Relaxed structures: Fm-3m Al(111) on I4/mcm TiSb2(112)

8 cells of Al(111) on 1 of TiSb2(112), with [10-1] along [11-1]; the film is strained by −1.6% and −3.1% in the plane and +2.0% along its normal. The learned potential PET-MAD placed the film on the substrate, for up to three pairs of terminations. DFT then relaxed up to 6 Å on each side of the interface, with the rest of the substrate held and the rest of the film rigid, and the same atoms of each slab alone.

The interface (Al48Sb20Ti10), relaxed in r2SCAN+rVV10:
78
Lattice="5.5371 0 0 0 9.4434 0 0 0 38.4" pbc="T T F"
Sb 3.29 2.363 6.71
Sb 1.446 8.542 7.347
Sb 1.455 5.618 7.35
Ti 4.294 4.76 7.624
Ti 4.29 9.406 7.625
Sb 0.391 2.358 8.073
Sb 4.293 7.084 9.194
Ti 0.256 0.022 9.963
Sb 3.008 0.921 9.963
Sb 3.004 3.798 9.955
Ti 0.252 4.703 9.965
Sb 1.796 7.083 10.668
Sb 0.228 2.362 11.667
Ti 1.76 0 12.421
Ti 1.76 4.722 12.421
Sb 4.529 5.648 12.421
Sb 4.529 8.517 12.421
Sb 3.29 2.359 13.152
Sb 1.715 7.074 14.173
Sb 0.467 0.893 14.838
Sb 0.467 3.805 14.846
Ti 3.267 4.709 14.89
Ti 3.261 9.436 14.874
Sb 4.783 7.069 15.723
Sb 3.283 2.344 16.632
Sb 1.982 5.605 17.32
Ti 4.742 4.75 17.419
Sb 2.012 8.535 17.374
Ti 4.76 9.399 17.359
Sb 0.647 2.349 17.783
Al 4.658 7.466 19.62
Al 3.277 0.406 19.854
Al 3.263 5.158 19.899
Al 0.48 0.383 19.96
Al 4.595 2.845 20.047
Al 0.518 5.156 19.96
Al 1.885 7.489 20.124
Al 1.925 2.782 20.209
Al 4.664 1.2 22.309
Al 4.663 5.95 22.28
Al 0.501 8.286 22.344
Al 3.305 8.298 22.292
Al 1.903 1.193 22.389
Al 0.49 3.582 22.355
Al 3.288 3.588 22.414
Al 1.905 5.929 22.377
Al 0.513 2.008 24.702
Al 3.281 2.008 24.702
Al 1.897 4.369 24.702
Al 4.665 4.369 24.702
Al 0.513 6.73 24.702
Al 3.281 6.73 24.702
Al 1.897 9.091 24.702
Al 4.665 9.091 24.702
Al 0.513 0.434 27.045
Al 3.281 0.434 27.045
Al 1.897 2.795 27.045
Al 4.665 2.795 27.045
Al 0.513 5.156 27.045
Al 3.281 5.156 27.045
Al 1.897 7.517 27.045
Al 4.665 7.517 27.045
Al 1.9 1.209 29.384
Al 4.668 1.209 29.384
Al 0.516 3.57 29.384
Al 3.284 3.57 29.384
Al 1.9 5.931 29.384
Al 4.668 5.931 29.384
Al 0.516 8.292 29.384
Al 3.284 8.292 29.384
Al 0.514 1.993 31.746
Al 3.282 1.993 31.746
Al 1.898 4.353 31.746
Al 4.667 4.353 31.746
Al 0.514 6.714 31.746
Al 3.282 6.714 31.746
Al 1.898 9.075 31.746
Al 4.667 9.075 31.746

The strained slab of Fm-3m Al(111) alone (Al48), relaxed in r2SCAN+rVV10:
48
Lattice="5.5371 0 0 0 9.4434 0 0 0 25.6" pbc="T T F"
Al 0.529 0.42 6.931
Al 3.298 0.417 6.931
Al 1.914 2.776 6.932
Al 4.682 2.777 6.931
Al 0.529 5.138 6.931
Al 3.297 5.138 6.93
Al 1.913 7.499 6.934
Al 4.681 7.499 6.927
Al 1.919 1.205 9.288
Al 4.688 1.206 9.287
Al 0.534 3.566 9.285
Al 3.304 3.566 9.286
Al 1.92 5.927 9.287
Al 4.688 5.928 9.286
Al 0.534 8.289 9.287
Al 3.305 8.29 9.286
Al 0.533 1.986 11.629
Al 3.302 1.986 11.629
Al 1.917 4.347 11.629
Al 4.686 4.347 11.629
Al 0.533 6.707 11.629
Al 3.302 6.707 11.629
Al 1.917 9.068 11.629
Al 4.686 9.068 11.629
Al 0.533 0.412 13.972
Al 3.302 0.412 13.972
Al 1.917 2.773 13.972
Al 4.686 2.773 13.972
Al 0.533 5.133 13.972
Al 3.302 5.133 13.972
Al 1.917 7.494 13.972
Al 4.686 7.494 13.972
Al 1.92 1.187 16.311
Al 4.689 1.187 16.311
Al 0.536 3.548 16.311
Al 3.305 3.548 16.311
Al 1.92 5.909 16.311
Al 4.689 5.909 16.311
Al 0.536 8.269 16.311
Al 3.305 8.269 16.311
Al 0.535 1.97 18.673
Al 3.303 1.97 18.673
Al 1.919 4.331 18.673
Al 4.687 4.331 18.673
Al 0.535 6.692 18.673
Al 3.303 6.692 18.673
Al 1.919 9.053 18.673
Al 4.687 9.053 18.673

The interface (Al48Sb20Ti10), relaxed in r2SCAN+rVV10:
78
Lattice="5.5371 0 0 0 9.4434 0 0 0 40.32" pbc="T T F"
Sb 1.684 4.616 7.136
Ti 4.495 4.641 7.505
Sb 0.044 2.223 7.873
Sb 4.509 7.08 8.813
Sb 2.996 0.853 9.648
Ti 0.26 0.048 9.693
Sb 3.052 3.728 9.774
Ti 0.27 4.645 9.79
Sb 1.841 7.092 10.24
Sb 0.253 2.337 11.459
Sb 4.502 8.521 12.128
Ti 1.77 4.754 12.163
Sb 4.536 5.654 12.186
Ti 1.743 9.414 12.165
Sb 3.306 2.361 12.914
Sb 1.722 7.109 13.874
Ti 3.268 0.033 14.586
Sb 0.504 0.926 14.639
Sb 0.482 3.821 14.624
Ti 3.241 4.73 14.634
Sb 4.78 7.137 15.342
Sb 3.191 2.373 16.444
Ti 4.748 4.814 17.012
Sb 1.991 5.768 17.084
Sb 2.03 8.656 17.142
Ti 4.745 9.432 17.078
Sb 0.605 2.361 17.923
Sb 4.787 7.277 18.925
Sb 3.386 3.833 19.321
Ti 0.624 4.801 19.398
Al 0.65 2.241 21.081
Al 3.381 6.951 21.328
Al 0.681 6.918 21.358
Al 4.837 9.299 21.42
Al 3.434 2.115 21.495
Al 2.02 9.308 21.515
Al 2.029 4.582 21.683
Al 4.785 4.578 21.71
Al 4.806 7.641 23.699
Al 0.653 0.557 23.837
Al 2.022 2.898 23.826
Al 4.814 2.897 23.823
Al 2.038 7.649 23.822
Al 3.433 0.554 23.863
Al 3.419 5.311 23.917
Al 0.66 5.305 23.955
Al 2.036 1.367 26.208
Al 4.805 1.367 26.208
Al 0.652 3.728 26.208
Al 3.421 3.728 26.208
Al 2.036 6.089 26.208
Al 4.805 6.089 26.208
Al 0.652 8.45 26.208
Al 3.421 8.45 26.208
Al 0.652 2.155 28.55
Al 3.421 2.155 28.55
Al 2.036 4.515 28.55
Al 4.805 4.515 28.55
Al 0.652 6.876 28.55
Al 3.421 6.876 28.55
Al 2.036 9.237 28.55
Al 4.805 9.237 28.55
Al 0.655 0.569 30.889
Al 3.423 0.569 30.889
Al 2.039 2.93 30.889
Al 4.808 2.93 30.889
Al 0.655 5.29 30.889
Al 3.423 5.29 30.889
Al 2.039 7.651 30.889
Al 4.808 7.651 30.889
Al 2.038 1.352 33.251
Al 4.806 1.352 33.251
Al 0.653 3.713 33.251
Al 3.422 3.713 33.251
Al 2.038 6.074 33.251
Al 4.806 6.074 33.251
Al 0.653 8.434 33.251
Al 3.422 8.434 33.251

The interface (Al48Sb20Ti10), relaxed in r2SCAN+rVV10:
78
Lattice="5.5371 0 0 0 9.4434 0 0 0 38.4" pbc="T T F"
Sb 1.532 5.572 6.689
Sb 1.523 8.592 6.685
Ti 4.372 4.785 7.013
Ti 4.369 9.379 7.01
Sb 5.509 2.358 7.445
Sb 4.329 7.084 8.578
Ti 0.246 0.027 9.303
Sb 2.989 0.929 9.269
Sb 2.985 3.789 9.261
Ti 0.243 4.698 9.306
Sb 1.812 7.083 10.027
Sb 0.231 2.362 11.021
Ti 1.76 0 11.765
Ti 1.76 4.722 11.765
Sb 4.529 5.648 11.765
Sb 4.529 8.517 11.765
Sb 3.306 2.361 12.514
Sb 1.752 7.081 13.498
Ti 3.257 0.027 14.219
Sb 0.486 0.917 14.212
Sb 0.489 3.794 14.217
Ti 3.256 4.686 14.221
Sb 4.767 7.067 14.892
Sb 3.202 2.35 16.067
Ti 4.753 4.689 16.651
Sb 2.01 8.546 16.7
Ti 4.736 9.44 16.689
Sb 2.033 5.575 16.802
Sb 0.574 2.34 17.395
Sb 4.841 7.042 18.041
Al 2.651 0.451 19.274
Al 5.336 0.48 19.736
Al 2.599 5.207 19.772
Al 3.987 2.849 19.954
Al 1.273 2.79 20.066
Al 5.378 5.142 20.084
Al 1.171 7.616 20.169
Al 3.797 7.656 20.373
Al 3.919 1.137 22.195
Al 1.177 1.167 22.309
Al 2.575 3.523 22.386
Al 5.326 3.513 22.398
Al 1.171 5.88 22.411
Al 3.923 5.874 22.397
Al 2.511 8.28 22.549
Al 5.329 8.277 22.461
Al 2.549 1.959 24.766
Al 5.317 1.959 24.766
Al 1.164 4.319 24.766
Al 3.933 4.319 24.766
Al 2.549 6.68 24.766
Al 5.317 6.68 24.766
Al 1.164 9.041 24.766
Al 3.933 9.041 24.766
Al 2.549 0.385 27.108
Al 5.317 0.385 27.108
Al 1.164 2.745 27.108
Al 3.933 2.745 27.108
Al 2.549 5.106 27.108
Al 5.317 5.106 27.108
Al 1.164 7.467 27.108
Al 3.933 7.467 27.108
Al 1.167 1.16 29.447
Al 3.936 1.16 29.447
Al 2.551 3.521 29.447
Al 5.32 3.521 29.447
Al 1.167 5.881 29.447
Al 3.936 5.881 29.447
Al 2.551 8.242 29.447
Al 5.32 8.242 29.447
Al 2.55 1.943 31.809
Al 5.318 1.943 31.809
Al 1.165 4.304 31.809
Al 3.934 4.304 31.809
Al 2.55 6.665 31.809
Al 5.318 6.665 31.809
Al 1.165 9.025 31.809
Al 3.934 9.025 31.809
